Relaxed structures: I-42m Cu2CdSnTe4(103) on Fm-3m CrN(100)

1 cell of Cu2CdSnTe4(103) on 4 of CrN(100), with [010] along [011]; the film is strained by +3.1% and −3.9% in the plane and +1.1% along its normal. The learned potential PET-MAD placed the film on the substrate, for up to three pairs of terminations. DFT then relaxed up to 6 Å on each side of the interface, with the rest of the substrate held and the rest of the film rigid, and the same atoms of each slab alone.

The interface (7 Cd, 88 Cr, 14 Cu, 88 N, 7 Sn and 28 Te atoms), relaxed in r2SCAN+rVV10:
232
Lattice="-5.9706 0 0 -2.9853 -11.531 0 0 0 60.48" pbc="T T F"
N -7.463 -11.133 6.858
N -4.478 -11.133 6.858
Cr -5.971 -9.692 6.858
Cr -2.985 -9.692 6.858
N -7.463 -8.251 6.858
N -4.478 -8.251 6.858
Cr -5.971 -6.809 6.858
Cr -2.985 -6.809 6.858
N -4.478 -5.368 6.858
N -1.493 -5.368 6.858
Cr -5.971 -3.927 6.858
Cr -2.985 -3.927 6.858
N -4.478 -2.485 6.858
N -1.493 -2.485 6.858
Cr -5.971 -1.044 6.858
Cr -2.985 -1.044 6.858
Cr -7.463 -11.029 8.931
Cr -4.478 -11.029 8.931
N -5.971 -9.588 8.931
N -2.985 -9.588 8.931
Cr -7.463 -8.146 8.931
Cr -4.478 -8.146 8.931
N -5.971 -6.705 8.931
N -2.985 -6.705 8.931
Cr -4.478 -5.264 8.931
Cr -1.493 -5.264 8.931
N -5.971 -3.822 8.931
N -2.985 -3.822 8.931
Cr -4.478 -2.381 8.931
Cr -1.493 -2.381 8.931
N -5.971 -0.94 8.931
N -2.985 -0.94 8.931
N -7.463 -10.925 11.003
N -4.478 -10.925 11.003
Cr -5.971 -9.483 11.003
Cr -2.985 -9.483 11.003
N -7.463 -8.042 11.003
N -4.478 -8.042 11.003
Cr -5.971 -6.601 11.003
Cr -2.985 -6.601 11.003
N -4.478 -5.159 11.003
N -1.493 -5.159 11.003
Cr -5.971 -3.718 11.003
Cr -2.985 -3.718 11.003
N -4.478 -2.276 11.003
N -1.493 -2.276 11.003
Cr -5.971 -0.835 11.003
Cr -2.985 -0.835 11.003
Cr -7.463 -10.82 13.075
Cr -4.478 -10.82 13.075
N -5.971 -9.379 13.075
N -2.985 -9.379 13.075
Cr -7.463 -7.938 13.075
Cr -4.478 -7.938 13.075
N -5.971 -6.496 13.075
N -2.985 -6.496 13.075
Cr -4.478 -5.055 13.075
Cr -1.493 -5.055 13.075
N -5.971 -3.614 13.075
N -2.985 -3.614 13.075
Cr -4.478 -2.172 13.075
Cr -1.493 -2.172 13.075
N -5.971 -0.731 13.075
N -2.985 -0.731 13.075
N -7.463 -10.716 15.148
N -4.478 -10.716 15.148
Cr -5.971 -9.275 15.148
Cr -2.985 -9.275 15.148
N -7.463 -7.833 15.148
N -4.478 -7.833 15.148
Cr -5.971 -6.392 15.148
Cr -2.985 -6.392 15.148
N -4.478 -4.95 15.148
N -1.493 -4.95 15.148
Cr -5.971 -3.509 15.148
Cr -2.985 -3.509 15.148
N -4.478 -2.068 15.148
N -1.493 -2.068 15.148
Cr -5.971 -0.626 15.148
Cr -2.985 -0.626 15.148
Cr -7.463 -10.612 17.22
Cr -4.478 -10.612 17.22
N -5.971 -9.17 17.22
N -2.985 -9.17 17.22
Cr -7.463 -7.729 17.22
Cr -4.478 -7.729 17.22
N -5.971 -6.287 17.22
N -2.985 -6.287 17.22
Cr -4.478 -4.846 17.22
Cr -1.493 -4.846 17.22
N -5.971 -3.405 17.22
N -2.985 -3.405 17.22
Cr -4.478 -1.963 17.22
Cr -1.493 -1.963 17.22
N -5.971 -0.522 17.22
N -2.985 -0.522 17.22
N -7.463 -10.507 19.292
N -4.478 -10.507 19.292
Cr -5.971 -9.066 19.292
Cr -2.985 -9.066 19.292
N -7.463 -7.624 19.292
N -4.478 -7.624 19.292
Cr -5.971 -6.183 19.292
Cr -2.985 -6.183 19.292
N -4.478 -4.742 19.292
N -1.493 -4.742 19.292
Cr -5.971 -3.3 19.292
Cr -2.985 -3.3 19.292
N -4.478 -1.859 19.292
N -1.493 -1.859 19.292
Cr -5.971 -0.418 19.292
Cr -2.985 -0.418 19.292
Cr -7.463 -10.403 21.365
Cr -4.478 -10.403 21.365
N -5.971 -8.961 21.365
N -2.985 -8.961 21.365
Cr -7.463 -7.52 21.365
Cr -4.478 -7.52 21.365
N -5.971 -6.079 21.365
N -2.985 -6.079 21.365
Cr -4.478 -4.637 21.365
Cr -1.493 -4.637 21.365
N -5.971 -3.196 21.365
N -2.985 -3.196 21.365
Cr -4.478 -1.755 21.365
Cr -1.493 -1.755 21.365
N -5.971 -0.313 21.365
N -2.985 -0.313 21.365
N -7.463 -10.3 23.419
N -4.48 -10.3 23.418
Cr -5.971 -8.86 23.428
Cr -2.985 -8.862 23.432
N -7.466 -7.419 23.415
N -4.477 -7.421 23.449
Cr -5.974 -5.982 23.437
Cr -2.984 -5.974 23.419
N -4.478 -4.534 23.41
N -1.494 -4.535 23.407
Cr -5.971 -3.094 23.421
Cr -2.987 -3.089 23.42
N -4.479 -1.651 23.415
N -1.493 -1.651 23.409
Cr -5.973 -0.216 23.436
Cr -2.985 -0.209 23.423
Cr -7.468 -10.2 25.504
Cr -4.475 -10.194 25.511
N -5.97 -8.766 25.531
N -2.988 -8.767 25.53
Cr -7.46 -7.308 25.513
Cr -4.478 -7.305 25.51
N -5.968 -5.88 25.506
N -2.991 -5.89 25.517
Cr -4.486 -4.426 25.491
Cr -1.491 -4.422 25.483
N -5.973 -3 25.514
N -2.987 -2.999 25.507
Cr -4.483 -1.535 25.5
Cr -1.492 -1.534 25.493
N -5.97 -0.109 25.525
N -2.99 -0.12 25.522
Cr -5.976 -11.525 27.503
N -7.458 -10.096 27.55
N -4.492 -10.098 27.541
Cr -5.996 -8.671 27.51
Cr -2.969 -8.672 27.53
N -7.469 -7.205 27.53
Cr -2.964 -5.713 27.478
N -4.466 -4.312 27.51
N -1.51 -4.311 27.499
Cr -5.975 -2.859 27.495
Cr -2.988 -2.863 27.481
N -4.476 -1.454 27.532
N -1.507 -1.454 27.508
N -4.479 -7.221 27.615
Cr -6.002 -5.703 27.568
Cr -0.015 -0.013 27.591
Cu -4.172 -7.284 29.506
Te -5.611 -5.237 30.245
Te -0.252 -0.333 30.478
Cd -4.843 -2.62 30.939
Te -2.812 -8.15 31.384
Cu -7.658 -10.38 31.7
Sn -1.565 -5.707 32.175
Te -2.799 -3.215 32.742
Cu -1.195 -1.187 32.756
Te -5.766 -10.72 33.264
Cd -4.37 -8.297 33.788
Te -5.852 -5.974 34.418
Cu -4.354 -3.875 34.7
Te -5.853 -1.783 34.897
Sn -7.35 -11.044 35.544
Te -2.838 -8.721 36.152
Cu -7.341 -6.615 36.401
Te -2.859 -4.529 36.682
Cd -1.381 -2.183 37.276
Te -5.837 -11.361 37.872
Cu -4.353 -9.275 38.149
Te -5.828 -7.172 38.397
Sn -4.365 -4.856 39.015
Te -5.824 -2.532 39.622
Cu -4.356 -0.426 39.871
Te -2.859 -9.871 40.152
Cd -7.352 -7.525 40.746
Te -2.852 -5.173 41.343
Cu -1.367 -3.086 41.619
Te -2.843 -0.984 41.867
Sn -4.365 -10.198 42.485
Te -5.824 -7.875 43.093
Cu -4.356 -5.768 43.341
Te -5.844 -3.683 43.623
Cd -4.367 -1.336 44.216
Te -2.852 -10.515 44.813
Cu -7.338 -8.429 45.089
Te -2.843 -6.326 45.337
Sn -1.38 -4.009 45.955
Te -2.838 -1.686 46.563
Cu -4.356 -11.111 46.811
Te -5.844 -9.025 47.093
Cd -4.367 -6.679 47.686
Te -5.818 -4.33 48.275
Cu -4.351 -2.23 48.553
Te -5.873 -0.159 48.841
Sn -7.346 -9.399 49.434
Te -2.779 -7.029 49.968
Cu -7.175 -4.965 50.395
Te -2.792 -2.893 50.509
Cd -1.433 -0.407 51.254
Cu -4.771 -7.523 51.401
Te -6.009 -9.685 51.832
Sn -4.902 -3.244 52.228
Te -6.002 -5.678 52.593
Te -5.82 -1.095 53.492

The strained slab of I-42m Cu2CdSnTe4(103) alone (7 Cd, 14 Cu, 7 Sn and 28 Te atoms), relaxed in r2SCAN+rVV10:
56
Lattice="-5.9706 0 0 -2.9853 -11.531 0 0 0 38.4" pbc="T T F"
Te -5.984 -5.194 7.364
Te -0.372 -0.554 7.984
Cu -4.377 -6.81 8.197
Cd -4.995 -2.833 8.608
Te -2.642 -8.271 9.065
Cu -7.788 -10.797 9.372
Sn -1.509 -5.74 9.66
Te -2.828 -3.334 10.313
Cu -1.158 -1.298 10.305
Te -5.777 -10.83 10.831
Cd -4.375 -8.379 11.343
Te -5.862 -6.04 11.948
Cu -4.372 -3.957 12.266
Te -5.862 -1.864 12.482
Sn -7.364 -11.106 13.107
Te -2.852 -8.783 13.714
Cu -7.355 -6.677 13.963
Te -2.873 -4.591 14.244
Cd -1.395 -2.245 14.838
Te -5.851 -11.423 15.434
Cu -4.367 -9.337 15.711
Te -5.842 -7.234 15.959
Sn -4.379 -4.918 16.577
Te -5.838 -2.595 17.184
Cu -4.37 -0.488 17.433
Te -2.873 -9.934 17.715
Cd -7.366 -7.587 18.308
Te -2.866 -5.235 18.905
Cu -1.382 -3.149 19.181
Te -2.857 -1.046 19.429
Sn -4.379 -10.26 20.047
Te -5.838 -7.937 20.655
Cu -4.37 -5.83 20.903
Te -5.859 -3.745 21.185
Cd -4.381 -1.399 21.778
Te -2.866 -10.577 22.375
Cu -7.352 -8.491 22.651
Te -2.857 -6.388 22.899
Sn -1.394 -4.071 23.517
Te -2.852 -1.748 24.125
Cu -4.37 -11.173 24.373
Te -5.859 -9.087 24.655
Cd -4.381 -6.741 25.248
Te -5.832 -4.392 25.837
Cu -4.365 -2.292 26.116
Te -5.887 -0.221 26.403
Sn -7.36 -9.462 26.996
Te -2.793 -7.091 27.53
Cu -7.189 -5.027 27.957
Te -2.806 -2.955 28.071
Cd -1.447 -0.469 28.817
Cu -4.786 -7.585 28.963
Te -6.023 -9.748 29.394
Sn -4.916 -3.307 29.79
Te -6.016 -5.74 30.155
Te -5.835 -1.157 31.054

The strained slab of I-42m Cu2CdSnTe4(103) alone (7 Cd, 14 Cu, 7 Sn and 28 Te atoms), relaxed in r2SCAN+rVV10:
56
Lattice="-5.9706 0 0 -2.9853 -11.531 0 0 0 38.4" pbc="T T F"
Te -5.54 -11.264 7.351
Te -5.673 -6.686 8.274
Sn -4.586 -9.128 8.609
Te -5.661 -2.685 9.015
Cu -4.436 -4.849 9.45
Cd -4.091 -0.43 9.606
Te -2.491 -9.481 10.342
Cu -6.86 -7.425 10.442
Te -2.455 -5.359 10.87
Sn -1.04 -2.983 11.412
Te -2.557 -0.695 12.008
Cu -4.036 -10.15 12.291
Te -5.503 -8.052 12.569
Cd -4.048 -5.706 13.157
Te -5.518 -3.353 13.754
Cu -4.034 -1.267 14.03
Te -8.494 -10.695 14.278
Sn -7.031 -8.379 14.896
Te -2.519 -6.055 15.503
Cu -1.051 -3.949 15.752
Te -2.54 -1.863 16.034
Cd -4.048 -11.048 16.627
Te -5.518 -8.695 17.224
Cu -4.034 -6.609 17.5
Te -5.509 -4.506 17.748
Sn -4.046 -2.19 18.366
Te -8.49 -11.398 18.974
Cu -7.022 -9.291 19.222
Te -2.54 -7.206 19.504
Cd -7.033 -4.859 20.097
Te -2.533 -2.507 20.694
Cu -1.048 -0.421 20.97
Te -5.509 -9.849 21.218
Sn -4.046 -7.532 21.836
Te -5.504 -5.209 22.444
Cu -4.037 -3.103 22.692
Te -5.525 -1.017 22.974
Cd -7.033 -10.202 23.567
Te -2.533 -7.849 24.164
Cu -7.019 -5.763 24.44
Te -2.524 -3.66 24.688
Sn -1.061 -1.343 25.306
Te -5.504 -10.551 25.914
Cu -4.022 -8.464 26.163
Te -5.52 -6.382 26.453
Cd -4.044 -4.045 27.075
Te -5.429 -1.599 27.573
Cu -6.775 -11.121 28.085
Te -2.494 -9.085 28.128
Sn -7.127 -6.685 28.755
Cu -1.481 -1.612 29.043
Te -2.289 -4.165 29.328
Cd -4.674 -9.591 29.834
Cu -4.057 -5.601 30.197
Te -3.061 -0.35 30.422
Te -5.666 -7.214 31.061
